Relaxed structures: amorphous SiO2/HfO2 with an oxide layer of 50% Nb and 50% Te

Each slab has the added oxide between SiO2 below and HfO2 above. Learned potentials melted, quenched and relaxed it. DFT then relaxed only its middle, for up to 12 steps.

A slab (Hf24Nb4O114Si24Te4), relaxed in r2SCAN:
170
Lattice="10.5 0 0 0 10.5 0 0 0 30" pbc="T T F"
O 2.688 8.373 5.274
O 5.634 8.903 5.314
O 8.114 7.74 5.371
O 8.917 5.226 5.606
O 0.233 7.231 5.595
O 9.83 2.774 5.818
O 2.514 5.866 5.944
O 7.098 3.295 6.022
Si 9.237 6.753 6.034
Si 4.132 8.754 5.976
O 1.936 1.716 6.094
Si 1.753 7.309 6.121
Si 7.04 8.724 6.118
O 4.581 2.198 6.283
Si 8.638 3.799 6.319
O 4.945 4.82 6.264
O 7.721 10.191 6.337
Si 0.407 1.832 6.646
O 3.812 10.216 6.583
O 10.269 0.332 6.69
Si 5.612 3.394 6.688
Si 3.354 1.25 6.795
Si 3.883 5.871 6.839
O 4.424 7.41 6.864
Si 8.854 0.055 7.449
O 6.888 8.104 7.639
O 9.16 6.843 7.657
O 1.863 7.658 7.741
O 8.757 3.938 7.946
O 0.353 2.418 8.184
O 8.46 1.379 8.299
O 5.71 3.415 8.292
O 3.043 1.366 8.363
O 3.432 5.638 8.394
Si 8.254 7.881 8.511
O 9.001 9.326 8.494
Si 9.342 2.672 8.777
Si 2.546 6.866 9.019
Si 3.555 1.189 9.874
Si 5.468 3.245 9.864
O 1.292 6.328 9.887
O 7.913 7.188 9.922
O 5.075 1.695 10.049
O 3.294 7.809 10.083
O 9.586 2.779 10.36
O 3.727 10.215 10.438
O 4.25 4.091 10.564
O 6.834 3.444 10.692
O 2.567 2.096 10.781
O 1.341 9.588 10.975
Si 2.855 9.034 11.053
O 9.759 5.735 11.274
Si 8.815 7.07 11.265
O 9.634 8.44 11.254
Si 0.889 5.817 11.361
Si 3.022 3.493 11.489
O 1.772 4.494 11.591
O 9.627 0.511 11.754
Si 9.667 2.144 11.839
Si 10.494 9.625 11.878
Si 6.986 3.474 12.314
O 1.141 6.793 12.646
O 7.962 7.101 12.608
O 3.196 8.697 12.616
O 0.51 2.433 12.728
O 8.48 2.91 12.655
O 6.518 4.967 12.697
O 3.594 3.11 12.954
O 5.478 7.573 12.976
O 6.07 2.402 13.115
O 5.11 10.366 13.06
Si 6.649 6.475 13.292
O 0.39 9.356 13.427
Si 4.595 8.845 13.466
Nb 4.479 1.551 13.714
O 2.612 0.893 13.877
Nb 1.127 7.721 14.33
Te 0.931 1.552 14.405
O 6.824 6.316 14.847
O 2.637 6.995 15.036
O 4.473 8.955 15.064
O 10.279 6.917 15.298
O 1.28 3.056 15.357
O 4.753 1.5 15.562
Te 7.33 10.233 15.9
O 1.545 9.127 16.007
O 9.113 9.675 15.951
O 5.841 3.817 16.154
Hf 3.499 8.059 16.587
O 8.435 4.708 16.726
Hf 6.433 5.692 16.66
O 7.742 1.343 16.794
O 4.973 6.902 16.95
Te 9.641 3.202 16.96
Nb 4.81 2.675 17.146
Hf 9.527 6.474 17.122
O 7.74 7.39 17.095
Hf 0.149 9.77 17.254
O 3.497 3.929 17.46
O 0.27 4.649 17.594
O 6.627 9.716 17.574
O 0.511 1.228 17.687
O 2.442 6.67 17.863
O 3.263 1.412 17.97
O 0.114 7.875 18.065
O 5.818 2.105 18.633
Hf 2.189 4.841 18.613
O 6.069 4.992 18.644
O 3.567 8.989 18.568
O 8.919 2.716 18.71
O 8.908 9.875 18.834
Hf 7.412 0.969 18.94
Hf 7.421 8.234 19.025
O 8.575 6.475 19.086
Nb 1.945 1.263 19.186
O 1.171 9.858 19.16
Hf 1.916 7.878 19.453
O 1.322 3.101 19.574
O 1.064 5.934 19.947
O 5.724 7.437 19.921
O 6.369 10.016 19.949
O 3.646 5.169 20.12
Te 5.494 5.541 20.307
Hf 4.429 9.592 20.327
O 3.24 0.705 20.609
Hf 9.882 2.792 20.551
Hf 9.779 6.467 20.622
Hf 10.004 9.872 20.6
O 0.51 1.112 20.826
O 8.446 1.247 20.815
O 0.48 8.172 20.906
O 8.45 8.225 20.936
O 8.997 4.575 21.016
O 3.193 8.159 21.01
O 4.456 2.874 22.643
O 9.707 2.866 22.645
O 4.462 6.366 22.643
O 9.711 6.369 22.642
O 4.461 9.864 22.646
O 9.71 9.866 22.645
O 1.931 2.867 22.84
O 7.181 2.868 22.839
O 1.937 6.369 22.835
O 7.186 6.369 22.842
O 1.934 9.868 22.84
O 7.184 9.866 22.837
Hf 3.047 1.118 23.129
Hf 8.298 1.118 23.129
Hf 3.05 4.618 23.127
Hf 8.298 4.618 23.128
Hf 3.053 8.118 23.129
Hf 8.302 8.118 23.13
Hf 0.461 2.866 24.229
Hf 5.71 2.868 24.227
Hf 0.468 6.367 24.224
Hf 5.715 6.367 24.229
Hf 0.465 9.865 24.229
Hf 5.718 9.866 24.227
O 4.421 1.123 24.598
O 9.67 1.118 24.602
O 4.418 4.62 24.603
O 9.671 4.62 24.599
O 4.426 8.117 24.603
O 9.677 8.119 24.602
O 1.611 1.116 24.656
O 6.861 1.116 24.652
O 1.611 4.618 24.65
O 6.86 4.616 24.653
O 1.617 8.116 24.652
O 6.867 8.119 24.654

A slab (Hf24Nb4O114Si24Te4), relaxed in r2SCAN:
170
Lattice="10.5 0 0 0 10.5 0 0 0 30" pbc="T T F"
O 8.064 9.692 5.232
O 6.904 7.275 5.473
O 8.141 2.042 5.673
O 1.685 6.778 5.743
O 9.667 7.594 5.747
O 1.143 9.414 5.737
O 4.306 6.373 5.869
Si 8.178 8.204 5.937
O 1.596 1.596 6.051
O 2.412 4.269 6.111
Si 8.206 0.493 6.227
Si 0.683 7.931 6.271
O 10.346 3.455 6.426
Si 2.838 5.842 6.396
Si 5.647 7.048 6.525
Si 0.858 0.258 6.619
O 9.749 0.4 6.741
Si 1.409 3.101 6.684
Si 8.802 3.103 6.75
O 8.108 4.556 6.925
O 6.993 0.261 7.321
O 5.395 8.51 7.255
O 7.948 8.412 7.558
O 6.148 6.028 7.673
O 0.767 7.976 7.901
O 2.857 6.079 7.99
Si 6.639 9.309 7.99
O 8.52 2.298 8.146
O 1.36 10.481 8.142
Si 7.375 5.182 8.242
O 1.627 2.932 8.271
Si 0.899 9.18 8.992
O 6.852 3.969 9.176
O 8.513 5.843 9.187
Si 7.696 2.646 9.464
O 6.274 9.387 9.534
Si 2.814 5.886 9.563
Si 2.436 2.848 9.714
O 9.888 9.412 9.662
O 3.793 1.903 9.817
O 1.291 6.342 9.847
O 6.535 1.641 9.895
O 2.993 4.347 10.023
O 3.977 6.795 10.238
O 1.803 8.988 10.37
O 8.858 2.897 10.526
O 6.642 6.616 10.626
Si 5.14 1.781 10.742
Si 8.151 6.126 10.756
O 1.423 2.367 10.876
Si 6.245 9.598 11.141
Si 0.434 6.283 11.194
O 9.456 6.997 11.177
Si 9.465 9.816 11.188
Si 5.192 6.865 11.312
O 9.96 0.815 11.432
O 0.178 4.734 11.432
O 7.859 9.653 11.539
O 5.306 0.372 11.552
O 5.182 3.062 11.729
Si 9.376 3.827 11.71
O 5.421 8.379 11.845
O 8.151 4.884 11.851
Si 1.486 8.65 11.971
Si 0.538 1.791 12.121
O 1.397 7.037 12.252
O 10.442 9.093 12.277
O 4.862 5.701 12.372
O 9.992 2.867 12.844
Si 4.98 4.174 12.89
O 2.501 9.261 13.052
O 1.515 1.273 13.264
O 7.39 6.806 13.571
O 3.576 3.818 13.675
O 6.197 4.085 13.941
Nb 2.089 10.399 14.569
Te 8.238 8.334 14.741
Te 7.546 5.352 14.788
O 6.495 8.762 15.3
O 0.613 9.722 15.302
Nb 3.151 3.387 15.454
O 4.607 1.914 15.684
O 8.743 6.753 15.662
O 2.143 1.758 15.814
O 6.139 5.994 15.86
O 3.334 10.003 15.856
O 1.704 4.555 16.012
O 4.343 4.259 16.566
O 6.89 0.924 16.667
O 8.625 9.108 16.659
Te 6.024 2.572 16.78
O 0.741 7.509 16.912
O 10.123 0.866 17.195
Hf 6.626 9.517 17.181
O 3.338 6.428 17.312
Hf 0.021 9.387 17.339
Nb 1.513 5.944 17.357
Hf 3.259 0.685 17.593
Te 0.052 2.611 17.577
Nb 5.242 6.023 17.576
O 5.703 7.761 17.992
O 4.729 2.283 18.163
O 1.857 2.414 18.233
O 10.404 5.093 18.198
O 4.873 10.109 18.171
O 6.781 5.11 18.34
O 1.856 9.889 18.284
O 7.246 9.387 19.157
O 7.002 2.075 19.327
O 1.886 5.869 19.314
O 10.153 9.043 19.314
O 10.164 2.304 19.437
O 4.767 5.763 19.582
O 3.34 1.03 19.814
Hf 5.196 9.062 19.951
Hf 10.266 5.613 20.141
Hf 5.114 2.145 20.173
O 8.655 6.877 20.224
O 3.406 8.296 20.207
Hf 6.974 5.595 20.276
Hf 1.596 9.125 20.259
Hf 1.768 2.203 20.366
O 3.453 3.495 20.544
O 8.695 4.335 20.511
Hf 8.403 2.255 20.606
Hf 8.511 9.003 20.556
Hf 3.188 5.431 20.668
O 6.179 7.521 20.934
O 5.643 0.318 20.965
O 1.034 0.419 20.989
O 8.817 0.383 21.024
O 6.065 3.847 21.014
O 0.92 4.052 20.992
O 0.736 7.384 20.992
O 2.131 2.163 22.571
O 7.386 2.159 22.579
O 2.135 5.658 22.571
O 7.386 5.652 22.576
O 2.131 9.156 22.57
O 7.38 9.162 22.578
O 4.856 2.159 22.765
O 10.107 2.163 22.776
O 4.859 5.659 22.773
O 10.107 5.662 22.768
O 4.854 9.161 22.773
O 10.1 9.159 22.763
Hf 0.716 0.409 23.051
Hf 5.971 0.411 23.062
Hf 0.722 3.913 23.056
Hf 5.973 3.908 23.059
Hf 0.72 7.412 23.053
Hf 5.969 7.41 23.059
Hf 3.383 2.158 24.155
Hf 8.634 2.16 24.166
Hf 3.383 5.658 24.159
Hf 8.636 5.659 24.161
Hf 3.38 9.158 24.158
Hf 8.634 9.158 24.16
O 2.084 0.409 24.524
O 7.337 0.413 24.538
O 2.085 3.914 24.534
O 7.337 3.908 24.537
O 2.087 7.411 24.528
O 7.34 7.408 24.529
O 4.525 0.413 24.583
O 9.779 0.404 24.579
O 4.527 3.904 24.578
O 9.781 3.914 24.584
O 4.529 7.408 24.584
O 9.782 7.411 24.581

A slab (Hf24Nb4O114Si24Te4), relaxed in r2SCAN:
170
Lattice="10.5 0 0 0 10.5 0 0 0 30" pbc="T T F"
O 3.106 8.949 5.225
O 0.48 10.253 5.255
O 5.95 8.423 5.377
O 4.925 0.256 5.706
O 8.492 9.428 5.813
Si 4.584 9.181 5.903
Si 1.683 9.349 5.949
O 8.967 1.576 5.955
Si 9.61 0.079 6.133
O 7.892 6.78 6.052
Si 7.364 8.308 6.221
O 0.907 7.991 6.342
O 6.48 2.259 6.469
O 8.209 4.13 6.645
O 10.202 5.732 6.764
Si 5.309 1.259 6.91
Si 8.014 2.541 6.877
Si 8.597 5.654 6.995
O 3.987 2.076 7.279
O 2.145 10.183 7.26
Si 0.682 6.831 7.42
O 4.511 8.769 7.497
O 10.131 0.107 7.69
O 2.105 6.207 7.792
O 7.072 8.589 7.804
O 5.833 0.377 8.173
O 1.533 2.036 8.239
Si 1.116 0.447 8.254
O 8.243 2.182 8.449
Si 5.747 9.278 8.443
Si 3.064 2.583 8.477
O 3.358 4.165 8.544
O 8.265 6.064 8.545
O 0.012 7.313 8.825
Si 2.675 5.5 9.112
Si 9.127 6.908 9.656
O 1.567 10.372 9.697
O 3.421 1.817 9.874
O 3.722 6.491 9.876
Si 8.332 1.773 10.005
O 5.747 9.069 10.02
O 1.548 5.108 10.232
O 9.121 0.385 10.367
O 8.632 8.279 10.423
O 6.761 1.667 10.47
Si 2.632 0.632 10.674
O 9.046 3.043 10.781
O 9.105 5.738 10.794
O 6.773 4.195 11.194
O 3.77 10.168 11.297
Si 8.395 4.42 11.393
Si 3.584 6.897 11.448
Si 9.165 9.555 11.353
Si 5.093 9.274 11.476
Si 6.301 2.683 11.649
O 2.382 7.951 11.695
O 1.629 1.198 11.793
Si 1.61 5.148 11.866
O 4.929 7.659 11.926
O 0.059 8.958 11.95
O 4.774 2.617 12.161
O 3.164 5.558 12.266
O 1.336 3.726 12.491
O 0.625 6.286 12.468
Si 1.044 7.873 12.628
O 8.442 10.084 12.726
O 5.943 9.696 12.762
O 7.202 2.17 12.905
Si 1.487 2.215 13.012
O 8.545 4.549 12.996
O 0.151 1.964 13.873
O 2.822 1.96 13.908
Nb 7.337 0.586 14.006
O 7.643 6.879 14.031
Te 4.517 2.788 14.147
O 1.259 8.102 14.215
Hf 6.005 8.097 14.209
Si 7.92 5.289 14.284
O 4.069 7.84 14.484
O 5.479 1.247 14.586
O 6.527 4.798 14.932
O 6.91 9.592 15.125
O 8.518 1.347 15.257
O 9.237 4.871 15.326
Nb 10.202 2.494 15.692
Hf 2.599 7.308 15.661
O 1.251 3.367 15.897
O 3.79 5.512 15.956
Te 10.229 9.617 16.059
O 3.824 2.585 16.201
O 0.542 0.8 16.344
O 1.174 5.9 16.335
O 5.857 7.483 16.324
Te 9.689 6.339 16.598
O 4.085 9.897 16.577
O 1.291 8.761 16.747
Hf 5.781 5.293 16.822
O 6.667 3.37 17.11
Hf 2.678 4.283 17.149
O 7.841 5.944 17.265
Nb 3.561 1.148 17.408
O 9.619 2.951 17.523
O 3.43 7.579 17.594
Te 4.994 8.563 17.63
O 9.664 9.438 17.877
O 4.467 4.343 18.161
O 2.436 2.473 18.302
Nb 7.718 2.706 18.404
O 4.974 1.015 18.503
O 9.969 6.11 18.465
O 7.971 0.873 18.566
O 2.347 0.168 18.756
O 5.94 6.146 18.778
O 1.79 4.93 18.866
Hf 1.053 9.264 18.901
Hf 0.025 3.974 19.309
O 8.525 4.124 19.426
Hf 7.869 6.189 19.428
O 8.08 8.118 19.673
O 6.396 2.822 19.859
O 1.925 7.934 19.896
Hf 8.558 9.962 19.891
Hf 5.178 4.538 20.086
O 0.47 2.409 20.299
Hf 2.286 1.642 20.402
O 10.499 10.054 20.428
Hf 1.878 6.154 20.542
Hf 5.352 1.197 20.57
O 3.907 2.769 20.59
O 6.958 0.009 20.927
O 0.148 5.223 20.907
O 6.874 5.292 20.93
O 3.648 0.171 20.953
O 3.636 5.42 20.956
O 1.841 1.317 22.6
O 5.342 1.317 22.603
O 8.842 1.318 22.603
O 1.843 6.569 22.609
O 5.342 6.565 22.606
O 8.845 6.569 22.606
O 1.845 4.041 22.798
O 5.344 4.038 22.8
O 8.845 4.042 22.803
O 1.845 9.29 22.801
O 5.345 9.288 22.798
O 8.844 9.29 22.8
Hf 0.095 5.156 23.091
Hf 3.595 5.155 23.088
Hf 7.095 5.153 23.088
Hf 0.093 10.404 23.084
Hf 3.596 10.402 23.083
Hf 7.096 10.404 23.087
Hf 1.844 2.566 24.186
Hf 5.344 2.566 24.189
Hf 8.844 2.566 24.189
Hf 1.843 7.819 24.194
Hf 5.344 7.817 24.19
Hf 8.844 7.818 24.191
O 0.094 1.271 24.556
O 3.594 1.271 24.554
O 7.095 1.27 24.561
O 0.097 3.712 24.613
O 3.594 3.712 24.614
O 7.093 3.712 24.615
O 0.093 6.523 24.564
O 3.596 6.521 24.562
O 7.095 6.521 24.559
O 0.093 8.965 24.613
O 3.595 8.963 24.614
O 7.092 8.963 24.614

A slab (Hf24Nb4O114Si24Te4), relaxed in r2SCAN:
170
Lattice="10.5 0 0 0 10.5 0 0 0 30" pbc="T T F"
O 5.563 3.87 5.23
O 8.309 4.967 5.244
O 2.836 3.386 5.465
O 0.028 6.51 5.504
O 0.514 9.245 5.62
O 0.252 3.848 5.728
O 1.137 1.319 5.922
Si 7.028 4.199 5.932
Si 9.777 5.136 5.966
O 6.629 0.207 6.125
O 9.182 0.542 6.144
O 7.637 2.713 6.14
Si 4.324 3.213 6.106
O 4.456 1.588 6.235
Si 1.472 2.885 6.201
Si 0.607 7.782 6.334
O 4.326 9.26 6.284
Si 0.201 0.11 6.455
Si 7.81 1.194 6.64
Si 5.103 0.162 6.676
O 2.194 7.564 6.652
O 6.644 5.121 7.227
Si 3.623 8.075 7.223
O 4.559 6.758 7.436
O 4.365 4.037 7.529
O 9.522 5.233 7.553
O 10.154 7.907 7.657
O 1.792 2.909 7.792
Si 5.218 5.362 7.995
O 0.399 10.289 8.076
O 7.838 1.337 8.242
O 5.194 0.178 8.284
O 3.38 8.829 8.648
Si 10.381 8.952 8.889
Si 9.62 4.893 9.103
Si 1.945 3.653 9.288
O 8.566 3.708 9.334
O 0.654 4.57 9.413
Si 4.171 10.004 9.378
O 5.6 5.406 9.525
Si 7.83 2.294 9.56
O 8.92 9.249 9.619
O 2.973 0.459 9.809
O 3.161 4.667 9.826
O 6.281 2.545 10.017
O 0.728 8.163 10.021
O 9.409 6.141 10.124
O 1.838 2.58 10.474
Si 4.455 5.239 10.652
O 4.855 9.383 10.707
O 8.607 1.662 10.845
O 6.899 7.847 10.836
Si 10.394 7.102 10.985
Si 8.185 8.834 11.026
Si 2.714 1.386 11.095
O 4.366 6.763 11.227
Si 5.389 8.026 11.408
Si 5.551 2.668 11.477
O 4.202 1.825 11.553
O 5.08 4.212 11.741
O 9.342 8.031 11.855
O 7.655 10.072 11.922
O 0.941 6.546 12.077
Si 7.955 1.137 12.239
O 1.981 0.724 12.343
O 6.612 2.028 12.533
O 5.519 8.226 13.031
Te 1.23 8.059 13.396
O 8.881 1.228 13.541
O 2.967 7.335 13.956
O 3.744 9.983 14.194
Hf 2.267 0.993 14.305
O 0.622 2.124 14.565
O 3.646 2.359 14.587
Te 4.454 8.36 14.585
O 0.362 7.073 14.666
Si 9.57 1.884 14.864
O 1.043 9.685 14.869
O 6.011 4.077 15.226
O 8.654 3.124 15.354
O 6.924 6.394 15.925
O 5.667 0.752 16.029
Hf 4.899 2.644 15.997
O 9.545 0.765 16.105
Nb 7.576 4.447 16.253
O 1.725 4.923 16.309
O 9.268 5.475 16.429
O 2.219 0.685 16.483
Hf 0.445 6.433 16.574
Nb 0.629 10.338 16.667
O 7.026 8.918 16.834
O 2.774 7.504 17.137
O 0.052 8.462 17.169
Te 6.92 0.248 17.358
O 6.686 2.862 17.373
Si 1.903 3.803 17.398
O 3.442 3.169 17.462
Nb 7.076 7.122 17.606
O 0.651 2.822 17.672
O 7.203 5.177 18.063
O 5.415 7.294 18.494
Te 3.511 8.24 18.64
O 5.537 10.384 18.619
O 0.631 6.493 18.655
O 0.818 10.324 18.653
O 8.685 7.125 18.766
O 1.921 4.474 18.994
O 8.814 9.626 19.059
O 5.152 4.631 19.225
Nb 10.293 8.402 19.183
Hf 6.88 3.419 19.339
O 8.871 4.008 19.478
Hf 0.195 3.175 19.625
Hf 3.613 3.4 19.669
O 7.479 1.557 19.802
O 1.735 8.402 19.845
O 2.193 2.023 20.034
O 3.531 6.872 20.058
O 5.148 2.281 20.225
Hf 1.593 0.194 20.543
Hf 1.545 6.141 20.475
Hf 5.364 0.365 20.577
O 10.286 1.57 20.626
Hf 8.637 5.886 20.56
Hf 8.69 0.29 20.661
Hf 5.335 6.002 20.667
O 7 6.992 20.739
O 10.227 7.141 20.838
O 3.543 10.073 21.002
O 6.926 4.52 21.133
O 0.211 4.619 21.085
O 10.415 9.626 21.114
O 3.39 4.656 21.184
O 6.937 9.831 21.197
O 1.703 0.518 22.768
O 5.208 0.516 22.767
O 8.707 0.52 22.768
O 1.712 5.769 22.781
O 5.211 5.768 22.781
O 8.714 5.773 22.787
O 1.707 3.242 22.972
O 5.21 3.241 22.969
O 8.71 3.245 22.976
O 1.712 8.489 22.965
O 5.21 8.487 22.965
O 8.711 8.492 22.973
Hf 3.461 9.605 23.247
Hf 10.462 9.607 23.249
Hf 3.46 4.357 23.261
Hf 6.96 4.359 23.266
Hf 10.46 4.36 23.268
Hf 6.959 9.605 23.251
Hf 1.707 1.767 24.355
Hf 5.208 1.767 24.354
Hf 8.707 1.767 24.357
Hf 1.713 7.022 24.363
Hf 5.211 7.021 24.364
Hf 8.713 7.024 24.369
O 3.458 0.474 24.719
O 6.957 0.472 24.724
O 10.455 0.472 24.724
O 3.463 5.725 24.736
O 6.961 5.726 24.741
O 10.468 5.726 24.744
O 3.458 2.915 24.785
O 6.957 2.914 24.788
O 10.458 2.913 24.79
O 3.461 8.17 24.783
O 6.959 8.169 24.785
O 10.465 8.17 24.783

A slab (Hf24Nb4O114Si24Te4), relaxed in r2SCAN:
170
Lattice="10.5 0 0 0 10.5 0 0 0 30" pbc="T T F"
O 8.124 0.929 5.239
O 9.106 3.44 5.44
O 7.974 6.078 5.383
O 0.269 1.223 5.511
O 7.489 8.835 5.456
O 5.513 0.102 5.552
Si 9.298 1.867 5.877
Si 7.098 10.354 5.901
O 2.879 0.58 6.051
O 4.642 2.486 6.144
Si 7.268 7.373 6.137
Si 8.251 4.642 6.162
O 5.643 7.14 6.176
O 1.047 9.253 6.316
Si 1.318 0.357 6.432
Si 4.408 0.924 6.436
O 6.774 4.021 6.361
O 4.247 4.987 6.398
O 2.831 7.26 6.495
Si 5.257 3.793 6.83
Si 4.265 6.544 6.819
Si 1.547 7.996 7.222
O 7.22 0.104 7.513
O 9.171 1.807 7.497
O 0.276 7.023 7.505
O 9.016 5.047 7.551
O 8.074 7.434 7.57
O 4.71 0.629 8.026
O 1.049 0.831 7.968
Si 9.333 6.546 8.125
O 5.75 8.758 8.329
O 5.366 3.629 8.443
O 4.401 6.579 8.441
Si 10.263 1.562 8.65
O 2.059 8.61 8.63
Si 6.03 10.327 8.566
O 2.837 3.448 9.003
O 0.188 3.059 9.101
Si 5.136 7.683 9.336
Si 4.32 3.541 9.658
O 9.375 6.621 9.745
O 9.75 0.662 9.897
Si 1.494 3.503 9.91
O 6.408 0.086 10.109
Si 2.547 8.776 10.144
O 6.287 7.064 10.257
O 4.132 8.51 10.291
O 1.379 5.007 10.45
O 4.544 2.268 10.641
O 4.429 4.859 10.608
O 2.26 10.276 10.646
O 1.906 7.604 11.025
O 1.642 2.425 11.102
O 9.757 8.787 11.15
Si 9.441 7.19 11.279
Si 9.665 10.396 11.34
Si 1.571 6.131 11.592
Si 1.859 0.948 11.699
Si 6.649 10.41 11.712
Si 6.494 7.282 11.845
O 8.218 0.198 12.008
O 8.054 6.952 12.096
Si 4.342 5.084 12.213
O 0.07 6.401 12.154
O 6.262 8.88 12.207
O 0.415 0.427 12.268
Si 4.524 2.045 12.264
O 5.779 1.024 12.53
O 2.831 5.667 12.54
O 5.467 6.234 12.595
O 3.159 1.187 12.675
O 4.578 3.588 12.858
O 9.661 4.181 14.486
Te 2.804 8.525 14.517
O 1.678 2.503 14.905
O 4.561 1.855 15.027
O 1.418 7.408 15.041
O 4.284 7.58 15.197
O 9.509 1.568 15.334
O 7.082 2.838 15.494
O 5.058 10.005 15.461
Te 6.159 8.463 15.563
O 2.286 10.051 15.579
Nb 2.9 1.412 15.723
Nb 0.022 3.334 15.713
Nb 6.228 1.175 15.943
O 7.479 10.192 15.879
O 1.13 4.823 16.442
Te 7.505 4.429 16.504
Te 9.675 0.369 16.777
Nb 1.048 6.638 16.935
O 9.152 3.767 17.194
O 9.878 7.367 17.22
O 6.197 7.8 17.259
O 0.411 1.719 17.441
O 3.078 1.981 17.404
O 2.55 7.621 17.407
O 5.813 1.355 17.641
O 6.284 4.048 17.793
O 8.581 1.039 18.151
O 7.901 6.248 19.046
O 0.976 6.357 18.971
O 0.874 3.771 19.139
O 4.28 3.876 19.211
O 4.416 6.54 19.218
O 7.969 8.83 19.192
O 0.806 8.899 19.226
O 4.476 9.024 19.201
Hf 9.808 2.396 19.347
Hf 2.615 2.671 19.311
Hf 9.593 7.53 19.32
Hf 5.928 2.614 19.388
Hf 6.196 7.555 19.366
Hf 2.759 7.762 19.419
O 7.939 3.241 19.572
O 1.309 1.32 19.965
O 4.092 1.469 19.996
O 6.425 0.852 20.405
O 9.505 0.858 20.667
Hf 7.929 4.95 20.696
Hf 0.913 5.066 20.721
Hf 7.943 10.118 20.714
Hf 4.616 10.234 20.727
Hf 4.375 5.173 20.75
O 9.668 6.166 20.845
Hf 0.763 10.133 20.765
O 6.223 6.166 20.913
O 2.598 6.337 20.946
O 2.686 9.214 21.105
O 2.612 3.732 21.177
O 6.034 3.674 21.178
O 9.79 3.651 21.184
O 9.633 8.828 21.201
O 6.201 8.863 21.172
O 0.912 10.074 22.85
O 4.411 10.081 22.846
O 7.912 10.081 22.849
O 0.915 4.823 22.854
O 4.412 4.832 22.851
O 7.911 4.833 22.854
O 0.914 2.298 23.044
O 4.413 2.306 23.047
O 7.916 2.307 23.042
O 0.912 7.547 23.035
O 4.413 7.554 23.049
O 7.911 7.554 23.047
Hf 2.662 3.419 23.336
Hf 6.164 3.423 23.332
Hf 9.666 3.421 23.335
Hf 2.661 8.668 23.328
Hf 6.162 8.671 23.334
Hf 9.663 8.67 23.329
Hf 0.912 0.83 24.435
Hf 4.411 0.833 24.432
Hf 7.913 0.837 24.431
Hf 0.912 6.085 24.433
Hf 4.412 6.083 24.438
Hf 7.912 6.086 24.438
O 2.665 4.79 24.808
O 6.16 4.792 24.806
O 9.663 4.792 24.807
O 2.661 10.038 24.8
O 6.159 10.043 24.803
O 9.661 10.04 24.802
O 2.66 1.98 24.864
O 6.165 1.983 24.857
O 9.663 1.982 24.861
O 2.657 7.232 24.859
O 6.163 7.234 24.866
O 9.666 7.234 24.858
